Relaxed structures: Ba3Mo on amorphous Al2O3

The learned potential PET-MAD made the oxide and the electrode by melting and quenching. DFT then relaxed the atoms toward forces of 0.1 eV/Å.

A periodic stack of oxide and electrode (Al58Ba18Mo6O87), relaxed in r2SCAN:
169
Lattice="10.5 0 0 0 10.5 0 0 0 26.6196" pbc="T T T"
Al 1.675 6.462 0.089
O 8.13 2.651 0.162
O 8.295 6.018 0.172
O 3.639 0.02 0.308
O 0.032 7.032 0.296
Al 0.866 3.249 0.477
O 8.043 8.57 0.508
Al 7.615 10.38 0.523
O 5.667 6.9 0.568
O 2.65 2.861 0.712
Al 3.927 1.617 0.77
O 9.944 4.27 0.907
O 1.096 9.697 1.07
Al 4.343 5.944 1.305
O 0.254 1.73 1.398
Al 6.624 8.055 1.435
Al 9.645 5.903 1.535
O 6.116 9.682 1.544
O 2.697 6.488 1.621
O 7.742 0.895 2.008
Al 8.234 2.605 1.965
O 4.973 1.697 2.184
O 6.91 3.681 2.549
Al 6.125 0.381 2.846
O 4.93 5.212 2.765
Al 1.268 9.754 2.803
O 8.491 5.863 2.917
O 0.299 6.425 2.863
O 6.531 7.306 3.011
Al 0.188 1.565 3.182
Al 6.785 5.41 3.165
Al 1.978 6.634 3.237
O 9.378 2.8 3.313
O 1.931 0.79 3.387
Al 5.519 2.884 3.403
O 10.149 10.296 3.42
O 1.972 8.387 3.748
O 5.403 9.718 4.127
O 6.431 1.562 4.249
Al 9.602 6.455 4.193
O 2.466 5.382 4.328
Al 5.777 8.012 4.39
O 4.348 3.409 4.599
Al 4.338 5.213 4.598
O 4.422 7.031 4.803
O 6.398 5.092 4.883
O 0.549 2.208 4.954
Al 9.708 3.398 4.988
O 9.707 7.968 5.105
Al 9.87 9.72 5.056
Al 1.921 1.125 5.157
O 9.774 5.124 5.285
O 3.614 1.126 5.645
Al 2.091 8.644 5.554
Al 4.731 10.297 5.687
O 1.054 10.072 5.762
O 8.514 0.031 5.855
Al 7.139 1.563 5.874
O 6.707 8.012 5.873
O 8.29 2.972 5.957
Al 2.063 5.069 6.146
O 3.689 9.002 6.239
Al 7.016 4.249 6.317
Al 4.115 2.806 6.363
O 2.036 7.122 6.433
O 3.905 5.262 6.458
Al 3.91 7.117 6.584
O 6.17 0.157 6.699
O 5.96 2.831 6.686
Al 7.463 9.397 6.718
O 7.343 5.48 7.548
Al 6.653 7.104 7.497
Ba 10.053 6.607 7.671
O 4.982 7.227 7.983
O 7.813 8.337 8.059
Ba 3.279 4.404 9.257
Ba 1.546 0.98 9.442
Ba 5.815 0.952 9.508
Ba 7.266 4.779 10.434
Ba 3.964 8.079 10.459
Mo 3.901 1.097 11.177
Mo 5.542 6.315 12.926
Ba 9.147 7.595 12.871
Ba 4.748 2.911 13.123
Ba 1.88 5.228 13.177
Ba 9.326 2.56 13.357
Ba 6.046 9.881 13.524
Ba 1.932 10.147 13.688
Mo 7.214 5.322 14.38
Mo 3.993 7.248 14.388
Mo 4.874 5.408 15.572
Mo 6.463 7.069 15.792
Ba 9.74 5.67 16.818
Ba 8.79 9.464 17.107
Ba 2.578 3.059 17.479
Ba 6.784 3.062 17.522
Ba 3.011 8.036 17.54
Al 6.658 6.487 18.33
O 1.36 6.26 19.096
O 7.466 5.122 19.171
O 9.326 7.854 19.313
O 3.587 4.269 19.541
O 6.355 7.707 19.697
O 5.575 2.166 19.821
O 7.601 10.085 19.768
Al 2.782 5.745 20.037
Al 0.05 6.869 20.122
Al 8.654 4.28 20.233
Al 7.916 8.386 20.224
O 3.633 7.284 20.253
Al 6.332 0.672 20.449
Al 4.692 3.46 20.653
Al 4.99 8.256 20.723
Ba 9.904 0.875 20.815
O 9.791 5.504 20.982
O 4.821 10.129 20.954
O 0.648 7.779 21.513
O 7.333 1.275 21.707
O 2.21 5.263 21.687
O 3.589 2.494 21.811
O 5.227 4.62 21.861
O 8.263 7.958 21.94
Al 3.648 0.645 21.981
O 8.403 3.896 22.09
O 1.946 0.418 22.267
O 5.606 7.694 22.266
Al 2.368 3.701 22.56
Al 1.827 6.81 22.617
Al 9.86 4.852 22.733
Al 7.645 2.504 22.829
Al 5.125 6.044 22.813
O 0.628 3.424 22.868
Al 9.819 7.83 22.869
O 10.099 9.617 23.292
O 0.242 6.306 23.416
Al 7.084 7.92 23.388
O 2.255 8.422 23.404
Al 1.348 9.91 23.538
O 4.495 0.706 23.603
O 3.524 6.346 23.56
O 9.01 1.602 23.702
O 7.174 9.702 23.84
Al 4.593 2.418 24.025
O 6.345 2.621 23.991
O 3.196 3.504 24.142
O 6.284 6.393 24.183
Al 10.232 2.763 24.269
Al 8.777 10.393 24.263
O 8.703 7.708 24.402
Al 3.531 7.839 24.477
O 9.324 4.233 24.562
Al 5.657 10.244 24.632
O 4.893 8.748 24.878
O 1.38 10.283 25.263
O 0.545 2.208 25.657
Al 6.558 2.524 25.841
Al 5.955 5.798 25.803
O 6.528 0.676 25.9
O 4.679 2.504 25.921
Al 3.204 3.883 25.918
O 6.749 4.299 25.871
O 9.165 0.027 26.013
O 2.587 7.789 25.982
Al 9.001 7.486 26.104
Al 8.545 4.338 26.176
O 1.656 4.787 26.185
O 4.286 5.2 26.31
Al 2.385 9.486 26.496
Al 0.28 0.592 26.571

A periodic stack of oxide and electrode (Al58Ba18Mo6O87), relaxed in r2SCAN:
169
Lattice="10.5 0 0 0 10.5 0 0 0 27.0533" pbc="T T T"
O 9.828 1.021 0.048
O 7.242 2.723 0.312
O 2.549 2.262 0.437
O 2.294 10.241 0.457
O 6.894 7.784 0.56
Al 0.383 10.251 0.803
Al 8.257 1.355 0.856
Al 2.188 8.187 0.874
O 4.063 8.223 1.145
O 0.31 3.447 1.187
O 5.27 3.908 1.232
Al 7.078 4.434 1.238
Al 1.461 4.979 1.432
O 0.581 8.654 1.651
Al 2.434 1.22 1.813
O 2.091 6.715 1.931
O 10.434 5.577 2.246
Al 7.292 7.484 2.322
O 0.864 0.751 2.362
O 6.734 5.841 2.405
O 8.591 0.921 2.477
Al 9.764 3.947 2.509
O 8.027 3.842 2.597
O 2.746 4.482 2.567
Al 4.272 3.665 2.664
Al 0.161 7.276 2.738
O 3.728 1.896 2.914
Al 4.416 8.354 2.876
O 6.16 8.649 3.118
O 8.872 7.643 3.17
Al 9.994 1.106 3.494
Al 2.587 5.965 3.637
O 3.706 9.737 3.778
O 10.145 2.895 3.91
O 4.064 6.973 3.949
Al 7.111 4.801 4.013
O 5.212 4.146 4.103
O 1.19 6.999 4.231
Al 4.263 0.922 4.267
O 6.007 0.696 4.634
O 8.954 5.374 4.667
Al 6.402 9.461 4.693
O 10.041 0.135 4.904
O 6.807 6.465 4.933
Al 8.515 7.122 4.928
O 2.627 4.802 5.029
O 7.61 3.352 5.255
Al 9.357 3.758 5.268
Al 5.171 6.844 5.41
O 7.814 8.898 5.475
Al 3.406 9.441 5.609
O 3.461 0.706 5.838
Al 6.671 1.971 5.785
Al 4.208 4.15 5.771
O 5.083 8.664 5.774
Al 1.096 7.333 5.957
O 9.869 7.75 6.032
Al 9.391 9.547 6.035
O 5.126 2.66 6.335
Al 1.593 4.428 6.443
O 2.133 8.656 6.407
O 10.448 3.859 6.596
O 4.718 5.652 6.565
O 7.516 1.171 7.079
O 2.93 3.462 7.073
O 1.412 6.061 7.128
Al 3.68 1.813 7.434
O 9.547 9.983 7.718
Al 8.855 1.012 8.302
Ba 6.269 9.414 8.337
Ba 9.627 5.86 8.433
Ba 6.403 3.296 8.782
Ba 1.451 9.646 8.942
Ba 3.645 5.835 9.055
Mo 4.153 1.031 9.999
Ba 0.869 2.643 10.628
Mo 7.345 5.58 10.889
Mo 4.094 2.785 11.265
Mo 5.693 4.675 11.799
Ba 7.251 1.662 12.008
Ba 5.985 8.085 12.376
Ba 3.125 0.505 13.622
Ba 3.151 5.069 13.877
Ba 8.72 5.128 13.924
Ba 10.488 1.113 17.236
Mo 7.732 4.406 17.18
Ba 6.479 1.729 17.293
Ba 7.762 7.875 17.314
Ba 0.426 4.824 17.627
Ba 4.447 4.71 18.353
Ba 3.252 9.027 18.371
Al 2.534 1.871 19.118
Mo 8.051 4.89 19.247
O 1.68 0.247 19.501
O 4.325 2.021 19.756
O 7.665 8.86 19.759
O 7.119 1.085 20.069
O 9.615 1.098 20.268
Al 8.42 2.563 20.38
O 9.921 3.904 20.441
O 4.757 9.824 20.458
Al 8.319 10.273 20.54
Al 5.459 0.896 20.609
Al 7.303 7.311 20.58
O 2.131 2.466 20.835
Ba 0.205 6.733 20.813
Al 0.559 0.193 20.858
O 5.435 7.177 21.009
O 4.122 4.547 21.164
O 10.008 9.263 21.23
Al 3.82 2.771 21.425
Al 0.822 3.477 21.362
Al 4.448 8.546 21.576
O 7.077 5.149 21.672
Al 5.431 5.563 21.722
O 2.694 8.367 21.757
O 1.554 4.925 22.096
O 5.146 1.718 22.158
O 8.138 2.664 22.3
O 8.016 10.381 22.306
O 7.847 7.743 22.37
O 1.145 0.25 22.62
Al 8.099 4.372 22.812
Al 3.17 4.862 22.938
Al 9.104 8.986 22.855
O 0.47 2.884 23.002
Al 1.677 9.055 23.01
O 3.481 3.138 23.201
O 5.247 8.849 23.192
Al 7.898 1.27 23.361
O 9.554 5.181 23.434
O 4.78 5.628 23.385
O 0.154 8.28 23.617
Al 0.636 4.488 23.818
Al 6.837 8.19 23.784
Al 0.587 1.417 23.9
Al 4.837 2.159 23.932
O 9.397 0.966 24.346
O 7.373 4.514 24.438
O 2.156 5.384 24.357
Al 4.151 9.509 24.419
O 6.47 1.247 24.465
O 2.555 8.973 24.477
O 8.175 9.128 24.558
O 3.922 0.753 24.66
Al 5.717 5.263 24.893
O 6.635 6.954 25.058
O 5.105 3.528 25.318
Al 8.942 4.935 25.318
O 1.501 1.715 25.376
Al 0.314 7.877 25.404
O 10.409 3.931 25.46
O 9.475 6.713 25.702
Al 9.038 10.378 25.749
O 5.227 9.203 25.806
Al 2.727 5.921 25.922
Al 6.048 0.295 25.964
O 4.479 6.259 26.118
Al 2.987 1.043 26.236
O 10.351 9.316 26.271
Al 7.865 6.986 26.369
O 1.769 7.368 26.366
Al 1.047 3.075 26.643
O 7.562 0.094 26.78
O 4.858 1.21 26.915
Al 5.507 2.837 26.908
O 2.036 4.67 26.872
O 7.833 5.271 26.877
Al 5.204 7.751 26.858

A periodic stack of oxide and electrode (Al58Ba18Mo6O87), relaxed in r2SCAN:
169
Lattice="10.5 0 0 0 10.5 0 0 0 27.9406" pbc="T T T"
O 8.285 8.251 0.231
O 0.646 0.521 0.478
O 5.813 10.265 0.57
O 5.73 7.216 0.782
Al 9.496 7.099 0.902
O 8.345 1.592 0.964
Al 6.63 5.701 1.008
Al 6.665 8.698 0.987
Al 3.714 6.136 1.229
Al 2.131 1.429 1.416
O 5.06 4.868 1.51
Al 2.023 8.823 1.485
Al 9.885 1.027 1.603
Al 6.819 0.821 1.684
O 0.523 7.73 1.747
O 8.209 6.219 1.818
O 3.336 7.74 2.105
O 3.095 2.785 2.159
O 2.307 5.411 2.309
O 2.511 10.375 2.292
O 6.037 2.154 2.393
O 0.659 1.987 2.507
Al 4.816 3.322 2.536
O 7.262 9.682 2.458
Al 1.031 6.486 2.966
O 9.545 0.203 3.219
Al 2.517 3.972 3.336
O 10.172 5.484 3.37
Al 8.379 6.186 3.601
Al 3.532 7.715 3.878
Al 8.368 9.473 3.861
Al 3.057 0.229 3.958
O 4.175 4.197 3.992
O 6.835 6.91 3.951
Al 0.211 1.258 4.079
O 9.182 7.879 4.175
O 1.841 7.313 4.317
O 3.984 1.565 4.412
O 3.926 9.312 4.487
O 1.448 0.195 4.837
O 1.501 4.017 4.768
Al 10.164 4.466 4.884
O 8.357 4.765 4.877
O 4.431 6.679 4.878
O 10.102 2.444 5.219
Al 6.144 6.887 5.514
O 7.82 10.139 5.479
Al 4.275 5.034 5.593
Al 9.481 7.344 5.876
Al 4.654 1.926 5.968
O 0.077 5.932 6.009
Al 1.621 7.068 6.113
O 6.427 2.319 6.174
O 5.918 5.243 6.252
Al 4.184 9.352 6.285
Al 7.393 4.167 6.389
Al 1.29 9.789 6.431
O 3.756 3.402 6.535
Al 2.089 4.059 6.487
O 0.233 8.395 6.467
O 5.606 8.37 6.486
O 2.725 5.7 6.559
O 7.89 7.415 6.566
O 2.631 8.611 6.699
Al 7.547 1.072 6.77
Al 7.209 9.003 6.778
O 4.292 0.468 6.926
Al 10.461 2.006 6.936
O 0.878 0.588 7.474
O 0.939 3.333 7.536
O 8.925 1.689 7.612
O 7.169 10.261 7.958
Ba 2.664 1.913 9.285
Ba 9.481 4.317 9.38
Ba 5.687 4.698 9.576
Ba 9.523 10.416 9.569
Ba 5.72 9.975 10.133
Ba 2.452 6.956 10.405
Mo 7.293 2.36 11.454
Mo 4.916 2.75 12.324
Mo 3.153 4.303 12.3
Ba 9.23 7.256 12.682
Mo 7.196 4.158 12.843
Mo 4.963 5.739 12.796
Ba 10.397 2.701 12.949
Ba 2.958 10.248 13.301
Ba 6.836 0.451 14.102
Mo 5.303 4.122 14.442
Ba 2.591 6.609 15.179
Ba 6.758 6.84 15.741
Ba 2.84 2.758 15.848
Ba 10.131 9.827 16.899
Ba 8.284 2.945 17.037
Ba 4.13 9.881 18.644
Ba 4.994 5.05 19.224
Ba 0.603 6.144 19.2
O 8.599 1.295 19.369
Al 8.159 10.07 19.873
Al 7.811 2.088 20.707
O 6.373 3.109 20.653
O 2.232 9.316 20.833
O 9.77 9.35 20.84
O 6.583 5.84 21.147
O 2.931 6.227 21.129
O 9.392 6.318 21.057
O 7.158 0.477 21.309
O 4.447 0.963 21.309
O 1.012 1.499 21.422
O 4.965 8.535 21.37
Al 0.753 10.128 21.397
O 8.934 3.308 21.533
Al 8.164 5.097 21.503
Al 3.166 7.985 21.517
O 3.399 3.329 21.617
Al 5.109 2.618 21.698
Al 2.781 1.585 21.755
Al 6.282 7.374 21.916
Al 9.291 7.918 21.87
Al 5.68 10.187 21.922
O 7.658 8.335 22.227
Al 0.043 2.871 22.266
Al 2.646 4.873 22.256
O 0.847 4.542 22.558
O 0.679 9.887 23.142
O 8.359 5.412 23.302
O 10.429 7.383 23.276
O 2.846 7.852 23.261
O 5.298 2.558 23.445
O 2.812 1.168 23.493
Al 10.152 5.643 23.565
O 5.777 7.002 23.607
O 5.292 10.216 23.629
O 3.634 5.149 23.779
O 0.137 2.242 23.93
Al 4.066 6.877 24.146
Al 1.248 8.36 24.127
Al 1.268 0.66 24.274
Al 4.406 1.204 24.37
Al 4.786 3.908 24.542
Al 7.09 6.033 24.472
O 6.088 4.812 25.132
O 10.324 4.944 25.204
Al 5.44 9.311 25.192
O 1.81 9.66 25.275
O 3.854 2.707 25.444
O 1.626 7.028 25.491
Al 0.1 3.071 25.574
O 4.272 7.937 25.582
O 8.199 6.601 25.775
O 6.985 9.056 25.791
O 4.63 0.238 25.893
O 1.151 1.442 25.985
O 9.951 9.226 26.306
Al 8.438 8.389 26.358
O 9.099 3.226 26.538
Al 2.563 2.454 26.573
O 1.517 3.863 26.613
Al 8.906 5.121 26.614
Al 1.227 5.654 26.629
Al 2.802 7.843 26.576
Al 0.881 10.098 26.815
O 6.192 2.157 27.361
Al 4.977 0.956 27.45
Al 7.722 2.843 27.639
O 10.19 5.984 27.607
O 2.792 6.32 27.61
O 2.15 9.027 27.703
O 7.551 4.649 27.819
O 3.257 1.504 27.89

A periodic stack of oxide and electrode (Al58Ba18Mo6O87), relaxed in r2SCAN:
169
Lattice="10.5 0 0 0 10.5 0 0 0 28.1371" pbc="T T T"
O 10.255 1.39 0
Al 4.125 1.975 0.01
Al 1.827 3.821 0.101
O 7.777 0.183 0.353
Al 4.46 4.966 0.393
Al 6.933 6.867 0.505
O 5.065 3.27 0.848
O 5.226 6.445 0.892
O 7.899 2.541 0.984
O 2.808 4.906 1.013
O 0.022 6.34 0.954
Al 1.672 7.573 1.128
O 4.126 0.677 1.315
O 3.335 8.51 1.335
Al 2.525 10.161 1.354
O 0.763 3.587 1.51
Al 0.209 1.954 1.628
O 6.616 8.345 1.584
O 0.952 9.161 1.643
Al 6.475 3.033 1.928
Al 7.997 0.843 1.995
Al 4.896 7.988 2.038
O 1.676 1.1 2.243
Al 9.489 6.085 2.385
O 7.66 6.298 2.386
Al 1.638 4.842 2.522
O 2.032 6.614 2.626
O 6.44 1.397 2.717
O 8.56 9.837 2.731
O 9.511 1.559 2.829
Al 4.926 0.551 2.922
Al 10.251 9.226 2.918
Al 7.798 8.258 2.96
O 9.534 7.67 3.076
O 6.24 4.057 3.343
O 4.75 6.79 3.447
O 5.127 9.383 3.389
O 0.025 5.135 3.457
Al 6.305 5.824 3.517
O 2.655 3.749 3.575
Al 2.252 2.003 3.684
Al 3.003 7.036 4.043
O 3.768 1.224 4.101
Al 9.941 1.034 4.495
O 2.591 8.603 4.556
O 0.054 9.833 4.551
O 7.216 8.153 4.675
O 0.885 1.993 4.782
O 7.258 5.622 5.005
Al 0.365 5.571 5.146
Al 5.702 9.034 5.08
Al 3.249 4.327 5.199
O 2.189 5.789 5.153
Al 6.351 4.052 5.34
O 8.539 1.014 5.5
O 4.808 4.953 5.573
O 5.558 2.49 5.73
O 9.973 7.026 5.671
O 5.884 0.124 5.842
Al 4.199 1.377 5.866
Al 8.017 6.943 5.981
Al 0.111 8.715 5.992
O 10.422 4.162 6.106
Al 7.015 1.585 6.234
O 2.868 2.897 6.2
Al 2.999 9.031 6.193
O 4.639 8.264 6.31
O 7.639 3.407 6.468
Al 0.966 2.665 6.563
O 3.347 0.165 6.796
O 1.521 8.585 7.038
O 9.372 9.223 7.131
Al 9.095 0.426 7.167
O 0.127 1.225 7.159
Al 9.027 4.193 7.334
O 7.561 0.986 7.875
Ba 5.036 6.045 7.944
Mo 2.616 3.892 8.375
Ba 5.739 9.765 8.446
Ba 10.339 7.12 8.812
Ba 1.738 0.312 8.995
Mo 0.569 3.69 9.537
Ba 7.372 2.661 9.964
Mo 3.286 3.111 10.416
Mo 2.018 5.271 10.863
Mo 1.136 2.678 11.786
Ba 5.035 5.696 12.42
Ba 9.261 0.202 12.704
Ba 9.49 5.196 12.745
Ba 4.031 0.833 12.764
Mo 2.328 4.294 13.012
Ba 1.705 7.743 14.193
Ba 1.071 2.454 15.358
Ba 6.569 2.769 15.42
Ba 6.554 8.397 15.466
Ba 3.538 5.283 17.081
Ba 9.557 5.853 17.792
Ba 3.334 10.386 18.481
Ba 8.239 0.218 19.278
Ba 6.397 6.803 20.089
O 9.054 6.064 20.444
Al 9.582 7.861 20.612
O 2.557 0.476 21.11
O 10.144 0.65 21.093
O 7.604 1.805 21.478
O 0.664 8.38 21.564
O 8.158 8.416 21.557
Al 0.985 10.172 21.574
O 4.736 2.965 21.874
Al 9.011 5.038 21.86
Al 3.316 1.802 22.001
Al 9.25 1.792 22.03
O 9.919 3.45 21.954
O 7.265 4.471 22.153
O 5.514 7.864 22.161
Al 6.481 2.866 22.269
O 2.344 3.268 22.368
O 0.459 5.808 22.419
Al 0.882 4.116 22.717
O 2.988 5.941 22.68
Al 1.604 7.219 22.669
Al 3.84 4.336 22.827
O 3.02 8.374 22.944
Al 6.989 8.57 22.851
Al 4.33 7.091 23.226
O 5.249 5.43 23.32
O 1.202 10.458 23.365
O 8.754 5.799 23.46
O 3.777 0.98 23.584
Al 7.014 5.638 23.691
Al 2.893 9.937 23.677
O 6.829 10.011 23.743
O 9.197 1.228 23.773
O 6.347 2.208 24.025
O 7.009 7.416 24.247
Al 10.225 6.025 24.346
Al 7.52 0.895 24.411
O 0.407 4.324 24.41
O 4.021 3.667 24.515
O 0.889 7.393 24.474
Al 0.108 0.543 24.609
Al 4.68 2.058 24.743
O 4.584 6.953 25.143
Al 4.859 5.102 25.325
O 6.72 4.966 25.359
O 2.881 9.389 25.355
O 0.766 1.87 25.618
Al 6.051 7.83 25.68
Al 1.37 8.483 25.846
Al 0.039 3.454 25.856
O 9.48 5.957 26.046
O 0.344 9.951 25.999
O 7.809 0.664 26.152
O 4.463 1.357 26.427
O 5.473 9.41 26.443
O 8.871 3.24 26.487
Al 8.047 4.868 26.522
Al 3.889 10.125 26.584
O 4.272 4.704 26.878
O 0.849 4.52 27.025
Al 1.132 0.877 27.089
O 7.221 7.925 27.111
Al 7.125 9.763 27.181
O 1.371 7.472 27.329
Al 0.162 6.135 27.36
Al 8.461 1.724 27.574
O 2.438 10.278 27.677
O 2.395 2.264 27.81
O 7.641 5.384 28.086

A periodic stack of oxide and electrode (Al58Ba18Mo6O87), relaxed in r2SCAN:
169
Lattice="10.5 0 0 0 10.5 0 0 0 26.02" pbc="T T T"
O 7.918 8.08 0.132
O 10.298 9.822 0.063
Al 10.223 2.994 0.327
O 7.303 5.421 0.691
Al 0.437 6.054 0.756
O 1.51 2.888 1.003
O 2.152 6.095 0.965
O 9.358 1.604 1.142
O 4.715 1.231 1.237
O 4.304 4.223 1.292
O 10.151 4.567 1.347
O 3.002 9.174 1.296
Al 7.583 1.448 1.475
O 6.772 3.056 1.455
O 6.926 10.287 1.538
Al 10.189 0.085 1.627
Al 5.175 9.93 1.663
O 0.334 7.527 1.84
Al 7.534 8.607 1.816
O 5.774 8.182 2.03
Al 5.129 2.795 2.096
Al 3.125 5.236 2.146
Al 2.133 7.807 2.179
O 1.179 0.656 2.269
Al 7.289 5.501 2.488
Al 1.676 2.469 2.743
O 8.097 7.106 2.724
O 9.094 9.469 2.671
O 3.415 6.827 2.92
Al 2.697 10.389 2.87
Al 9.896 4.284 3.094
Al 9.732 7.484 3.25
O 7.88 1.512 3.334
O 4.448 10.026 3.268
O 2.413 4.22 3.404
O 8.185 4.247 3.366
O 5.808 5.645 3.426
Al 5.048 7.253 3.389
O 2.972 1.575 3.555
O 1.82 8.999 3.645
O 0.185 2.827 3.67
O 5.631 2.945 3.772
O 10.283 5.81 3.799
Al 8.415 0.027 4.085
Al 7.495 2.951 4.449
Al 5.27 9.89 4.844
O 10.036 0.117 4.881
Al 5.204 4.306 4.853
O 7.046 9.887 4.915
O 10.104 7.918 4.966
O 5.097 8.097 4.97
Al 0.777 9.268 5.093
Al 10.412 1.869 5.199
Al 2.606 4.66 5.215
Al 3.167 1.684 5.32
O 4.089 5.657 5.317
Al 10.327 6.141 5.542
O 8.816 2.467 5.648
O 3.73 3.319 5.668
O 6.703 4.05 5.749
O 4.352 0.498 5.83
O 1.499 1.705 5.91
O 1.262 5.324 6.063
Al 4.781 6.948 6.294
O 8.974 5.911 6.593
O 1.502 9.147 6.632
Ba 8.065 8.477 7.009
O 6.273 6.442 7.067
Al 7.455 5.026 7.164
O 3.742 7.433 7.549
Mo 8.574 2.471 7.879
Ba 5.256 1.841 7.994
Al 2.284 8.283 7.978
Ba 0.856 0.693 8.423
Ba 0.091 5.262 8.855
Mo 8.079 0.934 9.549
Ba 5.217 6.244 9.535
Mo 7.707 3.713 9.831
Mo 9.647 2.33 10.739
Mo 6.234 1.885 11.041
Ba 2.826 8.915 11.388
Ba 2.724 3.022 11.731
Ba 8.143 8.999 11.685
Mo 8.017 2.058 12.491
Ba 9.741 4.825 13.129
Ba 5.861 4.528 13.407
Ba 0.317 0.419 13.769
Ba 5.273 0.35 14.084
Ba 2.702 6.626 14.954
Ba 8.376 1.458 16.528
Ba 1.072 3.387 17.151
Ba 5.812 7.81 17.348
Ba 5.486 3.268 18.201
Ba 1.362 9.011 18.212
Al 3.007 5.532 18.569
Al 8.825 4.99 18.823
O 3.107 3.677 18.995
O 8.713 1.58 19.224
O 7.105 5.228 19.258
O 4.066 8.571 19.554
O 6.982 9.646 19.681
O 0.673 2.87 19.814
O 4.351 5.902 19.783
O 1.868 6.587 19.839
O 9.843 8.021 19.761
O 0.879 0.222 20.117
Al 7.466 0.836 20.164
Al 10.123 1.445 20.337
Al 2.356 2.881 20.341
O 9.855 5.243 20.406
Al 5.978 5.86 20.415
Al 8.466 8.828 20.414
Al 5.435 9.107 20.463
O 6.062 1.736 20.598
Al 0.254 6.768 20.598
Al 3.288 7.331 20.669
O 6.166 7.545 20.896
O 8.796 0.002 21.219
O 3.1 1.438 21.167
Al 0.153 3.958 21.393
Al 2.025 10.473 21.395
O 2.288 8.687 21.503
O 1.972 4.049 21.667
Al 4.809 1.533 21.839
O 4.939 10.08 21.848
O 10.039 2.362 21.889
O 8.265 8.192 22.048
O 6.501 5.405 22.078
O 3.635 6.453 22.229
O 4.659 3.453 22.254
O 0.377 6.977 22.421
Al 3.347 4.697 22.532
Al 6.898 7.146 22.579
Al 6.271 3.887 22.947
Al 8.772 9.755 22.89
O 7.612 2.745 23.04
Al 1.298 8.468 23.024
O 1.238 10.358 22.985
O 9.993 4.519 23.057
Al 9.442 2.833 23.542
O 5.525 7.928 23.508
Al 5.464 9.729 23.543
O 5.419 1.239 23.574
Al 9.714 6.147 23.605
O 7.203 9.995 23.652
O 9.187 0.894 23.888
O 10.033 8.904 23.86
Al 7.34 1.241 23.972
O 7.922 6.503 24.001
Al 4.013 6.916 23.998
O 3.306 5.152 24.245
O 2.647 8.186 24.342
Al 0.357 0.367 24.51
O 6.017 4.088 24.718
O 0.549 2.307 24.767
O 3.802 2.701 25.223
O 8.88 3.47 25.262
O 10.278 6.681 25.269
O 4.693 10.012 25.254
O 2.065 0.423 25.355
Al 5.029 1.376 25.405
O 5.085 6.391 25.442
Al 4.426 4.551 25.477
Al 6.88 6.685 25.511
Al 9.552 8.338 25.482
Al 3.007 9.472 25.548
O 6.86 1.603 25.622
Al 2.182 2.17 25.555
Al 7.281 3.759 25.921
